Relaxed surfaces of Sc5Al13Ti2 (P4/mmm)

Miller indices refer to the conventional cell with roughly a = 4.1 Å, c = 21.4 Å. A slab's termination, or an adsorbate's site, needn't be the most stable one. Unless it was free, the lattice is the bulk crystal's, which may come from another functional.

A (001) slab (26 Al, 10 Sc and 4 Ti atoms, net moment 0.4 μB), relaxed in r2SCAN with the first 30 atoms held:
40
Lattice="4.0845 0 0 0 4.0845 0 0 0 54.1518" pbc="T T F"
Al 2.042 0 13.471
Al 0 2.042 13.471
Sc 0 0 15.522
Al 2.042 2.042 15.522
Al 2.042 0 17.573
Al 0 2.042 17.573
Ti 0 0 19.521
Al 2.042 2.042 19.502
Al 2.042 0 21.456
Al 0 2.042 21.456
Sc 0 0 23.428
Al 2.042 2.042 23.593
Sc 2.042 0 25.915
Sc 0 2.042 25.915
Al 2.042 2.042 28.237
Sc 0 0 28.402
Al 2.042 0 30.375
Al 0 2.042 30.375
Ti 0 0 32.309
Al 2.042 2.042 32.329
Al 2.042 0 34.258
Al 0 2.042 34.258
Sc 0 0 36.308
Al 2.042 2.042 36.308
Al 2.042 0 38.359
Al 0 2.042 38.359
Ti 0 0 40.308
Al 2.042 2.042 40.288
Al 2.042 0 42.242
Al 0 2.042 42.242
Sc 0 0 7.526
Al 2.042 2.042 7.634
Al 2.042 0 9.569
Al 0 2.042 9.569
Ti 0 0 11.525
Al 2.042 2.042 11.528
Sc 0 0 44.226
Al 2.042 2.042 44.385
Sc 2.042 0 46.665
Sc 0 2.042 46.665

A (115) slab (130 Al, 50 Sc and 20 Ti atoms), relaxed in r2SCAN:
200
Lattice="5.7763 0 0 0 50.6212 0 0 0 24.8536" pbc="T T F"
Sc 2.888 23.191 7.237
Sc 0 48.501 7.237
Sc 1.442 0.884 7.38
Sc 4.335 0.884 7.38
Sc 1.447 26.195 7.38
Sc 4.33 26.195 7.38
Al 1.488 20.629 7.495
Al 4.288 20.629 7.495
Al 0 23.494 7.455
Al 1.4 45.94 7.495
Al 4.376 45.94 7.495
Al 2.888 48.805 7.455
Al 0 3.835 7.637
Al 1.435 10.962 7.613
Al 4.341 10.962 7.613
Al 0 13.523 7.644
Al 2.888 29.146 7.637
Al 1.453 36.273 7.613
Al 4.323 36.273 7.613
Al 2.888 38.834 7.644
Sc 2.888 3.754 7.656
Al 1.416 6.247 7.66
Al 4.36 6.247 7.66
Al 2.888 8.579 7.668
Al 1.407 15.954 7.734
Al 4.37 15.954 7.734
Al 2.888 18.239 7.689
Sc 0 29.065 7.656
Al 1.472 31.557 7.66
Al 4.304 31.557 7.66
Al 0 33.889 7.668
Al 1.482 41.265 7.734
Al 4.295 41.265 7.734
Al 0 43.549 7.689
Sc 2.888 13.471 7.815
Sc 0 38.781 7.815
Ti 0 8.609 7.992
Ti 0 18.341 8.034
Ti 2.888 33.92 7.992
Ti 2.888 43.651 8.034
Sc 0 21.595 9.821
Sc 2.888 46.906 9.821
Al 2.888 1.869 9.88
Al 2.888 21.754 9.908
Sc 1.451 24.447 9.853
Sc 4.325 24.447 9.853
Al 0 27.18 9.88
Al 0 47.064 9.908
Sc 1.437 49.757 9.853
Sc 4.339 49.757 9.853
Sc 0 2.052 9.999
Al 1.45 4.529 10.03
Al 4.326 4.529 10.03
Sc 2.888 27.362 9.999
Al 1.438 29.839 10.03
Al 4.339 29.839 10.03
Al 0 6.909 10.083
Al 1.471 9.348 10.085
Al 4.305 9.348 10.085
Sc 0 11.838 10.115
Al 2.888 11.828 10.082
Al 1.432 14.348 10.127
Al 4.345 14.348 10.127
Al 1.484 19.166 10.087
Al 4.292 19.166 10.087
Al 2.888 32.22 10.083
Al 1.417 34.659 10.085
Al 4.359 34.659 10.085
Al 0 37.138 10.082
Sc 2.888 37.148 10.115
Al 1.456 39.659 10.127
Al 4.32 39.659 10.127
Al 1.404 44.476 10.087
Al 4.372 44.476 10.087
Ti 2.888 6.924 10.17
Al 0 16.715 10.164
Ti 0 32.234 10.17
Al 2.888 42.026 10.164
Ti 2.888 16.759 10.271
Ti 0 42.07 10.271
Al 1.446 2.842 12.347
Al 4.331 2.842 12.347
Al 1.443 28.153 12.347
Al 4.334 28.153 12.347
Al 0 0.263 12.393
Ti 0 5.246 12.371
Al 2.888 5.27 12.385
Al 1.447 7.673 12.411
Al 4.329 7.673 12.411
Al 0 10.184 12.427
Sc 2.888 10.184 12.427
Al 1.447 12.695 12.443
Al 4.329 12.695 12.443
Sc 2.888 19.987 12.401
Sc 1.444 22.839 12.427
Sc 4.332 22.839 12.427
Al 2.888 25.574 12.393
Al 0 30.581 12.385
Ti 2.888 30.557 12.371
Al 1.441 32.983 12.411
Al 4.335 32.983 12.411
Sc 0 35.494 12.427
Al 2.888 35.494 12.427
Al 1.441 38.005 12.443
Al 4.335 38.005 12.443
Sc 0 45.298 12.401
Sc 1.444 48.149 12.427
Sc 4.332 48.149 12.427
Sc 2.888 0.38 12.453
Ti 0 15.121 12.483
Al 2.888 15.097 12.469
Al 1.446 17.525 12.507
Al 4.331 17.525 12.507
Al 0 20.104 12.46
Sc 0 25.691 12.453
Al 0 40.407 12.469
Ti 2.888 40.431 12.483
Al 1.443 42.836 12.507
Al 4.334 42.836 12.507
Al 2.888 45.415 12.46
Ti 2.888 3.608 14.583
Ti 0 28.919 14.583
Al 0 3.652 14.69
Al 1.432 6.019 14.727
Al 4.345 6.019 14.727
Sc 0 8.529 14.739
Ti 2.888 13.444 14.683
Al 2.888 28.962 14.69
Al 1.456 31.329 14.727
Al 4.32 31.329 14.727
Sc 2.888 33.84 14.739
Ti 0 38.754 14.683
Al 1.484 1.201 14.766
Al 4.292 1.201 14.766
Al 2.888 8.54 14.772
Al 1.471 11.019 14.769
Al 4.305 11.019 14.769
Al 0 13.458 14.771
Al 1.45 15.839 14.823
Al 4.326 15.839 14.823
Al 1.404 26.512 14.766
Al 4.372 26.512 14.766
Al 0 33.85 14.772
Al 1.417 36.329 14.769
Al 4.359 36.329 14.769
Al 2.888 38.769 14.771
Al 1.438 41.149 14.823
Al 4.339 41.149 14.823
Sc 0 18.315 14.855
Al 0 23.924 14.946
Sc 2.888 43.626 14.855
Al 2.888 49.235 14.946
Al 2.888 18.498 14.973
Sc 1.437 21.231 15
Sc 4.339 21.231 15
Sc 2.888 24.083 15.032
Al 0 43.809 14.973
Sc 1.451 46.541 15
Sc 4.325 46.541 15
Sc 0 49.393 15.032
Ti 0 2.026 16.82
Ti 2.888 27.337 16.82
Ti 0 11.758 16.862
Ti 2.888 37.068 16.862
Sc 2.888 6.896 17.039
Sc 0 32.207 17.039
Al 1.407 4.413 17.119
Al 4.37 4.413 17.119
Al 1.482 29.723 17.119
Al 4.295 29.723 17.119
Al 2.888 2.128 17.164
Al 0 6.844 17.21
Al 1.435 9.405 17.241
Al 4.341 9.405 17.241
Al 2.888 11.789 17.185
Al 1.416 14.12 17.194
Al 4.36 14.12 17.194
Al 0 16.532 17.216
Sc 2.888 16.613 17.198
Al 0 27.439 17.164
Al 2.888 32.155 17.21
Al 1.453 34.715 17.241
Al 4.323 34.715 17.241
Al 0 37.099 17.185
Al 1.472 39.431 17.194
Al 4.304 39.431 17.194
Al 2.888 41.842 17.216
Sc 0 41.924 17.198
Al 2.888 22.184 17.398
Al 1.4 25.049 17.358
Al 4.376 25.049 17.358
Al 0 47.494 17.398
Al 1.488 50.359 17.358
Al 4.288 50.359 17.358
Sc 1.442 19.483 17.474
Sc 4.335 19.483 17.474
Sc 1.447 44.794 17.474
Sc 4.33 44.794 17.474
Sc 0 22.487 17.616
Sc 2.888 47.798 17.616

A (100) slab (78 Al, 30 Sc and 12 Ti atoms), relaxed in r2SCAN with the first 40 atoms held:
120
Lattice="4.0845 0 0 0 41.5735 0 0 0 25.1112" pbc="T T F"
Sc 2.042 0 11.534
Sc 0 2.487 11.534
Al 2.042 4.46 11.534
Ti 0 6.394 11.534
Al 2.042 8.342 11.534
Sc 0 10.393 11.534
Al 2.042 12.444 11.534
Ti 0 14.393 11.534
Al 2.042 16.327 11.534
Sc 0 18.3 11.534
Sc 2.042 20.787 11.534
Sc 0 23.274 11.534
Al 2.042 25.246 11.534
Ti 0 27.181 11.534
Al 2.042 29.129 11.534
Sc 0 31.18 11.534
Al 2.042 33.231 11.534
Ti 0 35.179 11.534
Al 2.042 37.114 11.534
Sc 0 39.087 11.534
Sc 0 0 13.577
Al 2.042 2.322 13.577
Al 0 4.46 13.577
Al 2.042 6.413 13.577
Al 0 8.342 13.577
Al 2.042 10.393 13.577
Al 0 12.444 13.577
Al 2.042 14.373 13.577
Al 0 16.327 13.577
Al 2.042 18.465 13.577
Sc 0 20.787 13.577
Al 2.042 23.108 13.577
Al 0 25.246 13.577
Al 2.042 27.2 13.577
Al 0 29.129 13.577
Al 2.042 31.18 13.577
Al 0 33.231 13.577
Al 2.042 35.16 13.577
Al 0 37.114 13.577
Al 2.042 39.252 13.577
Sc 2.042 0 7.122
Sc 2.042 20.787 7.122
Sc 0 2.582 7.22
Sc 0 18.205 7.22
Sc 0 23.368 7.22
Sc 0 38.992 7.22
Al 2.042 4.566 7.503
Al 2.042 8.303 7.512
Sc 0 10.393 7.45
Al 2.042 12.483 7.512
Al 2.042 16.22 7.503
Al 2.042 25.353 7.503
Al 2.042 29.09 7.512
Sc 0 31.18 7.45
Al 2.042 33.27 7.512
Al 2.042 37.007 7.503
Ti 0 6.415 7.703
Ti 0 14.372 7.703
Ti 0 27.201 7.703
Ti 0 35.159 7.703
Sc 0 0 9.311
Al 2.042 2.27 9.318
Al 2.042 18.517 9.318
Sc 0 20.787 9.311
Al 2.042 23.056 9.318
Al 2.042 39.304 9.318
Al 0 4.407 9.476
Al 2.042 6.411 9.546
Al 0 8.374 9.517
Al 2.042 10.393 9.472
Al 0 12.413 9.517
Al 2.042 14.375 9.546
Al 0 16.38 9.476
Al 0 25.193 9.476
Al 2.042 27.198 9.546
Al 0 29.161 9.517
Al 2.042 31.18 9.472
Al 0 33.199 9.517
Al 2.042 35.162 9.546
Al 0 37.167 9.476
Al 2.042 4.45 15.636
Ti 0 6.38 15.56
Al 2.042 8.331 15.625
Sc 0 10.393 15.577
Al 2.042 12.456 15.625
Ti 0 14.407 15.56
Al 2.042 16.337 15.636
Al 2.042 25.237 15.636
Ti 0 27.167 15.56
Al 2.042 29.118 15.625
Sc 0 31.18 15.577
Al 2.042 33.242 15.625
Ti 0 35.194 15.56
Al 2.042 37.123 15.636
Sc 0 2.423 15.664
Sc 0 18.364 15.664
Sc 0 23.21 15.664
Sc 0 39.15 15.664
Sc 2.042 0 15.937
Sc 2.042 20.787 15.937
Al 0 8.341 17.626
Al 2.042 10.393 17.63
Al 0 12.446 17.626
Al 0 29.128 17.626
Al 2.042 31.18 17.63
Al 0 33.233 17.626
Al 2.042 2.415 17.658
Al 0 4.466 17.674
Al 2.042 6.393 17.651
Al 2.042 14.393 17.651
Al 0 16.321 17.674
Al 2.042 18.372 17.658
Al 2.042 23.201 17.658
Al 0 25.253 17.674
Al 2.042 27.18 17.651
Al 2.042 35.18 17.651
Al 0 37.108 17.674
Al 2.042 39.159 17.658
Sc 0 0 18.067
Sc 0 20.787 18.067

A (113) slab (104 Al, 40 Sc and 16 Ti atoms), relaxed in r2SCAN:
160
Lattice="5.7763 0 0 0 45.0405 0 0 0 25.1668" pbc="T T F"
Al 0 12.021 7.553
Al 2.888 34.541 7.553
Al 1.416 1.437 7.742
Al 4.36 1.437 7.742
Al 1.472 23.958 7.742
Al 4.304 23.958 7.742
Ti 2.888 12.057 7.797
Ti 0 34.577 7.797
Al 2.888 21.589 8.004
Al 0 44.109 8.004
Al 1.468 9.758 8.068
Al 4.308 9.758 8.068
Sc 0 21.529 8.059
Al 1.42 32.279 8.068
Al 4.356 32.279 8.068
Sc 2.888 44.05 8.059
Sc 1.454 18.686 8.376
Sc 4.323 18.686 8.376
Sc 1.434 41.206 8.376
Sc 4.342 41.206 8.376
Al 2.888 7.343 8.482
Al 0 29.864 8.482
Sc 0 7.34 8.643
Sc 2.888 29.86 8.643
Sc 2.888 15.72 8.744
Sc 0 38.24 8.744
Al 1.452 4.881 9.024
Al 4.325 4.881 9.024
Al 0 16.077 9
Al 1.436 27.401 9.024
Al 4.34 27.401 9.024
Al 2.888 38.597 9
Al 1.407 13.407 9.553
Al 4.369 13.407 9.553
Al 1.481 35.927 9.553
Al 4.295 35.927 9.553
Al 0 2.634 9.703
Al 2.888 25.154 9.703
Ti 2.888 2.593 9.85
Ti 0 25.113 9.85
Al 1.431 0.237 10.242
Al 4.345 0.237 10.242
Al 2.888 11.017 10.241
Al 1.457 22.757 10.242
Al 4.319 22.757 10.242
Al 0 33.537 10.241
Ti 0 11.075 10.346
Ti 2.888 33.595 10.346
Al 0 20.17 10.632
Al 2.888 42.69 10.632
Al 1.461 8.688 10.714
Al 4.316 8.688 10.714
Sc 2.888 20.34 10.734
Al 1.428 31.208 10.714
Al 4.349 31.208 10.714
Sc 0 42.86 10.734
Sc 1.448 17.483 11.14
Sc 4.329 17.483 11.14
Sc 1.44 40.004 11.14
Sc 4.336 40.004 11.14
Al 0 6.226 11.238
Al 2.888 28.747 11.238
Sc 2.888 6.259 11.281
Sc 0 28.779 11.281
Sc 0 14.7 11.686
Al 2.888 14.848 11.686
Sc 2.888 37.22 11.686
Al 0 37.369 11.686
Al 1.438 3.829 11.798
Al 4.339 3.829 11.798
Al 1.45 26.35 11.798
Al 4.326 26.35 11.798
Al 1.45 12.333 12.308
Al 4.326 12.333 12.308
Al 1.438 34.853 12.308
Al 4.338 34.853 12.308
Ti 0 1.434 12.357
Al 2.888 1.472 12.351
Al 0 23.992 12.351
Ti 2.888 23.955 12.357
Al 0 9.936 12.816
Ti 2.888 9.974 12.81
Ti 0 32.494 12.81
Al 2.888 32.456 12.816
Al 1.45 21.595 12.858
Al 4.326 21.595 12.858
Al 1.438 44.116 12.858
Al 4.338 44.116 12.858
Al 1.45 7.579 13.369
Al 4.326 7.579 13.369
Al 1.438 30.099 13.369
Al 4.339 30.099 13.369
Al 2.888 19.08 13.481
Sc 0 19.229 13.481
Al 0 41.6 13.481
Sc 2.888 41.749 13.481
Sc 0 5.149 13.886
Al 2.888 5.182 13.928
Al 0 27.702 13.928
Sc 2.888 27.67 13.886
Sc 1.448 16.445 14.026
Sc 4.329 16.445 14.026
Sc 1.44 38.965 14.026
Sc 4.336 38.965 14.026
Sc 2.888 13.589 14.432
Sc 0 36.109 14.432
Al 1.428 2.721 14.453
Al 4.349 2.721 14.453
Al 0 13.759 14.534
Al 1.461 25.241 14.453
Al 4.316 25.241 14.453
Al 2.888 36.279 14.534
Ti 2.888 0.333 14.821
Ti 0 22.854 14.821
Al 0 0.391 14.926
Al 1.457 11.171 14.925
Al 4.319 11.171 14.925
Al 2.888 22.911 14.926
Al 1.431 33.691 14.925
Al 4.345 33.691 14.925
Ti 0 8.815 15.317
Ti 2.888 31.336 15.317
Al 2.888 8.775 15.464
Al 0 31.295 15.464
Al 1.407 20.521 15.614
Al 4.369 20.521 15.614
Al 1.481 43.042 15.614
Al 4.295 43.042 15.614
Al 1.436 6.528 16.143
Al 4.34 6.528 16.143
Al 1.452 29.048 16.143
Al 4.325 29.048 16.143
Al 0 17.851 16.167
Al 2.888 40.372 16.167
Sc 2.888 18.209 16.422
Sc 0 40.729 16.422
Sc 2.888 4.068 16.524
Sc 0 26.589 16.524
Al 0 4.065 16.685
Al 2.888 26.585 16.685
Sc 1.454 15.243 16.79
Sc 4.323 15.243 16.79
Sc 1.434 37.763 16.79
Sc 4.342 37.763 16.79
Al 1.42 1.65 17.099
Al 4.356 1.65 17.099
Sc 0 12.399 17.108
Al 1.468 24.17 17.099
Al 4.308 24.17 17.099
Sc 2.888 34.919 17.108
Al 2.888 12.34 17.163
Al 0 34.86 17.163
Al 1.472 9.971 17.425
Al 4.304 9.971 17.425
Ti 2.888 21.872 17.37
Al 1.416 32.491 17.425
Al 4.36 32.491 17.425
Ti 0 44.392 17.37
Al 0 21.907 17.613
Al 2.888 44.428 17.613

A (001) slab (104 Al, 40 Sc and 16 Ti atoms, net moment 2.6 μB), relaxed in r2SCAN:
160
Lattice="4.0845 0 0 0 16.3379 0 0 0 56.4735" pbc="T T F"
Sc 0 2.283 7.47
Sc 0 14.056 7.513
Sc 2.042 16.318 7.508
Sc 2.042 4.655 7.638
Al 2.042 2.149 9.649
Al 2.042 14.221 9.708
Sc 0 16.335 9.812
Sc 0 4.211 9.922
Sc 0 8.128 9.878
Sc 0 12.124 9.903
Al 2.042 10.123 9.992
Al 2.042 6.193 10.065
Al 0 2.061 11.84
Al 0 14.264 11.836
Al 2.042 16.332 11.83
Al 2.042 4.069 11.93
Al 0 10.161 11.938
Al 2.042 12.232 11.89
Al 0 6.159 11.988
Al 2.042 8.17 11.962
Al 2.042 2.019 13.83
Ti 0 12.245 13.834
Al 2.042 14.295 13.815
Ti 0 16.327 13.791
Ti 0 4.068 13.863
Al 2.042 6.118 13.892
Ti 0 8.168 13.919
Al 2.042 10.21 13.877
Al 0 2.022 15.772
Al 2.042 4.059 15.798
Al 0 6.111 15.822
Al 2.042 8.165 15.828
Al 0 10.216 15.813
Al 2.042 12.261 15.787
Al 0 14.295 15.765
Al 2.042 16.326 15.76
Al 2.042 2.027 17.834
Sc 0 4.065 17.845
Sc 0 12.259 17.844
Al 2.042 14.294 17.829
Sc 0 16.328 17.829
Al 2.042 6.113 17.855
Sc 0 8.164 17.859
Al 2.042 10.213 17.852
Al 0 2.03 19.891
Al 2.042 4.072 19.896
Al 0 6.115 19.901
Al 2.042 8.162 19.903
Al 0 10.209 19.899
Al 2.042 12.253 19.893
Al 0 14.294 19.891
Al 2.042 16.331 19.888
Al 2.042 2.032 21.822
Ti 0 4.073 21.845
Al 2.042 6.116 21.827
Ti 0 8.162 21.846
Al 2.042 10.208 21.825
Ti 0 12.251 21.843
Al 2.042 14.292 21.821
Ti 0 16.332 21.842
Al 0 2.034 23.777
Al 2.042 4.076 23.779
Al 0 6.117 23.778
Al 2.042 8.162 23.777
Al 0 10.206 23.776
Al 2.042 12.248 23.776
Al 0 14.291 23.776
Al 2.042 16.331 23.777
Sc 0 8.162 25.748
Sc 0 12.247 25.749
Sc 0 16.332 25.75
Sc 0 4.076 25.752
Al 2.042 2.034 25.92
Al 2.042 6.118 25.917
Al 2.042 10.205 25.915
Al 2.042 14.29 25.916
Sc 0 2.034 28.24
Sc 2.042 4.078 28.238
Sc 0 6.121 28.236
Sc 2.042 8.163 28.236
Sc 0 10.203 28.233
Sc 2.042 12.247 28.235
Sc 0 14.29 28.237
Sc 2.042 16.332 28.238
Al 2.042 2.036 30.558
Al 2.042 6.121 30.557
Al 2.042 10.203 30.553
Al 2.042 14.287 30.557
Sc 0 4.078 30.725
Sc 0 8.163 30.724
Sc 0 12.245 30.721
Sc 0 16.331 30.726
Al 0 2.037 32.697
Al 2.042 4.079 32.697
Al 0 6.122 32.697
Al 2.042 8.162 32.696
Al 0 10.203 32.696
Al 2.042 12.245 32.694
Al 0 14.286 32.695
Al 2.042 16.331 32.696
Al 2.042 2.039 34.648
Ti 0 4.082 34.631
Ti 0 8.163 34.631
Ti 0 12.242 34.628
Al 2.042 14.285 34.646
Ti 0 16.331 34.628
Al 2.042 6.123 34.652
Al 2.042 10.201 34.651
Al 0 2.041 36.575
Al 2.042 4.084 36.58
Al 0 6.125 36.583
Al 2.042 8.162 36.585
Al 0 10.199 36.583
Al 2.042 12.241 36.577
Al 0 14.284 36.573
Al 2.042 16.331 36.57
Al 2.042 2.044 38.621
Sc 0 4.09 38.63
Al 2.042 6.125 38.644
Sc 0 8.159 38.645
Al 2.042 10.196 38.639
Sc 0 12.234 38.628
Al 2.042 14.281 38.619
Sc 0 16.333 38.614
Al 2.042 16.334 40.645
Al 0 2.047 40.66
Al 2.042 4.092 40.686
Al 0 6.126 40.709
Al 2.042 8.157 40.713
Al 0 10.191 40.701
Al 2.042 12.228 40.675
Al 0 14.28 40.652
Ti 0 -0.001 42.554
Al 2.042 2.041 42.596
Ti 0 4.076 42.639
Al 2.042 10.188 42.643
Ti 0 12.237 42.611
Al 2.042 14.287 42.582
Al 2.042 6.126 42.659
Ti 0 8.158 42.683
Al 2.042 0.001 44.511
Al 0 1.992 44.536
Al 2.042 12.238 44.543
Al 0 14.328 44.485
Al 2.042 4.063 44.583
Al 0 6.095 44.637
Al 2.042 8.163 44.644
Al 0 10.23 44.633
Al 2.042 14.362 46.409
Al 2.042 1.954 46.482
Sc 0 3.955 46.57
Sc 0 12.38 46.552
Sc 0 16.297 46.595
Sc 0 8.166 46.662
Al 2.042 6.052 46.766
Al 2.042 10.318 46.825
Sc 2.042 12.824 48.835
Sc 0 5.887 48.96
Sc 2.042 8.149 48.966
Sc 0 10.452 49.004
